Relaxed point defects in Dy2Ir3Ge5 (Ibam)

Each is one defect in a periodic cell, named by the atoms that it adds and removes. Nearby atoms may have rearranged, and its site needn't be the most stable one. Unless it was free, the lattice is the bulk crystal's, which may come from another functional.

One interstitial H atom (Dy4Ge10HIr6), relaxed in r2SCAN with the lattice free:
21
Lattice="-0.0037 -0.0147 -6.0286 -5.1545 5.7969 -15.0605 5.1123 5.7759 -15.0528" pbc="T T T"
Ir -0.019 11.539 -31.648
Ge -0.001 8.98 -28.639
Ge -0.298 9.022 -25.57
H 1.923 8.427 -25.349
Ir 1.146 7.481 -24.218
Dy -2.384 7.363 -24.107
Dy 2.274 7.342 -21.23
Ge -3.533 6.968 -21.106
Ir -1.213 7.464 -21.138
Ge -0.044 5.824 -19.646
Ir 5.086 5.776 -19.621
Ge -3.506 4.654 -18.133
Ge 3.484 6.875 -18.07
Ge -0.047 5.862 -16.649
Ir 1.071 4.172 -15.134
Dy -2.309 4.322 -15.098
Ge 3.39 4.676 -15.042
Ir -1.173 4.186 -12.122
Dy 2.212 4.248 -12.096
Ge -0.063 2.613 -10.595
Ge -0.042 2.608 -7.589
